Relaxed crystal structures

CaI2·2H2O (C2/m), relaxed in rev-vdW-DF2:
{"group": "C2/m", "cell": {"a": 8.612, "b": 9.458, "c": 4.455, "beta": 98.68}, "sites": [["Ca", "2a", 0, 0, 0], ["O", "4g", 0, 0.2439, 0], ["H", "8j", 0.0703, 0.3069, 0.1347], ["I", "4i", 0.2597, 0, 0.5675]]}

Pb(OH)Cl (C2/m), relaxed in rev-vdW-DF2:
{"group": "C2/m", "cell": {"a": 10.883, "b": 4.017, "c": 7.257, "beta": 116.89}, "sites": [["Pb", "4i", 0.3281, 0, 0.262], ["O", "4i", 0.3009, 0, 0.9113], ["H", "4i", 0.3829, 0, 0.8883], ["Cl", "4i", 0.0685, 0, 0.3144]]}

Zn(OH)2 (P-3m1), relaxed in rev-vdW-DF2:
{"group": "P-3m1", "cell": {"a": 3.215, "c": 4.578}, "sites": [["Zn", "1a", 0, 0, 0], ["O", "2d", "1/3", "2/3", 0.2259], ["H", "2d", "1/3", "2/3", 0.4391]]}

K4H3(OH) (R3m), relaxed in rev-vdW-DF2:
{"group": "R3m", "cell": {"a": 8.123, "c": 9.395}, "sites": [["K", "3a", 0, 0, 0.5], ["K", "9b", 0.4877, 0.5123, 0.5148], ["H", "9b", 0.5004, 0.4996, 0.002], ["O", "3a", 0, 0, 1.0164], ["H", "3a", 0, 0, 0.1196]]}

Na4H3(OH) (R3m), relaxed in rev-vdW-DF2:
{"group": "R3m", "cell": {"a": 7.033, "c": 8.099}, "sites": [["Na", "3a", 0, 0, 0.5], ["Na", "9b", 0.4863, 0.5137, 0.5117], ["H", "9b", 0.5, 0.5, 0.0032], ["O", "3a", 0, 0, 0.0164], ["H", "3a", 0, 0, 0.1363]]}

K4H3(OH) (Amm2), relaxed in rev-vdW-DF2:
{"group": "Amm2", "cell": {"a": 5.581, "b": 8.357, "c": 7.594}, "sites": [["K", "4d", 0, 0.2825, 0.245], ["K", "2b", 0.5, 0, -0.0105], ["K", "2b", 0.5, 0, 0.4658], ["O", "2a", 0, 0, 0.0009], ["H", "2a", 0, 0, 0.1291], ["H", "2a", 0, 0, 0.4514], ["H", "4e", 0.5, 0.2629, 0.2275]]}

K4H3(OH) (Fmm2), relaxed in rev-vdW-DF2:
{"group": "Fmm2", "cell": {"a": 11.185, "b": 8.361, "c": 7.653}, "sites": [["K", "8c", 0, 0.2761, 0.244], ["K", "8d", 0.2473, 0, 0.9781], ["O", "4a", 0, 0, -0.0109], ["H", "4a", 0, 0, 0.1161], ["H", "4a", 0, 0, 0.4619], ["H", "8b", 0.25, 0.25, 0.2278]]}

Rb2K2H3(OH) (Fmm2), relaxed in rev-vdW-DF2:
{"group": "Fmm2", "cell": {"a": 11.61, "b": 8.568, "c": 7.929}, "sites": [["K", "8c", 0, 0.2749, 0.244], ["Rb", "8d", 0.2488, 0, 0.9758], ["O", "4a", 0, 0, -0.0245], ["H", "4a", 0, 0, 0.0981], ["H", "4a", 0, 0, 0.4627], ["H", "8b", 0.25, 0.25, 0.2256]]}

K3H2(OH) (Cm), relaxed in rev-vdW-DF2:
{"group": "Cm", "cell": {"a": 5.658, "b": 5.565, "c": 8.524, "beta": 102.04}, "sites": [["K", "2a", 0, 0, 0], ["K", "2a", 0.1978, 0, 0.6478], ["K", "2a", 0.5904, 0, 0.3038], ["O", "2a", 0.4707, 0, 0.981], ["H", "2a", 0.0981, 0, 0.3244], ["H", "2a", 0.5496, 0, 0.8893], ["H", "2a", 0.7034, 0, 0.6682]]}

K4H3(OH) (Cm), relaxed in rev-vdW-DF2:
{"group": "Cm", "cell": {"a": 5.652, "b": 5.576, "c": 11.19, "beta": 95.38}, "sites": [["K", "2a", 0, 0, 0], ["K", "2a", 0.5471, 0, 0.2273], ["K", "2a", 0.0945, 0, 0.485], ["K", "2a", 0.6427, 0, 0.7364], ["O", "2a", 0.5213, 0, 0.983], ["H", "2a", 0.3984, 0, 0.9155], ["H", "2a", 0.0489, 0, 0.2411], ["H", "2a", 0.595, 0, 0.4899], ["H", "2a", 0.1452, 0, 0.7492]]}

K4H3(OH) (Cm), relaxed in vdW-DF-cx:
{"group": "Cm", "cell": {"a": 5.674, "b": 5.592, "c": 11.237, "beta": 95.43}, "sites": [["K", "2a", 0, 0, 0], ["K", "2a", 0.5472, 0, 0.2268], ["K", "2a", 0.0953, 0, 0.4852], ["K", "2a", 0.6437, 0, 0.7373], ["O", "2a", 0.5214, 0, 0.983], ["H", "2a", 0.3988, 0, 0.9156], ["H", "2a", 0.0493, 0, 0.2412], ["H", "2a", 0.5959, 0, 0.4906], ["H", "2a", 0.1476, 0, 0.7509]]}
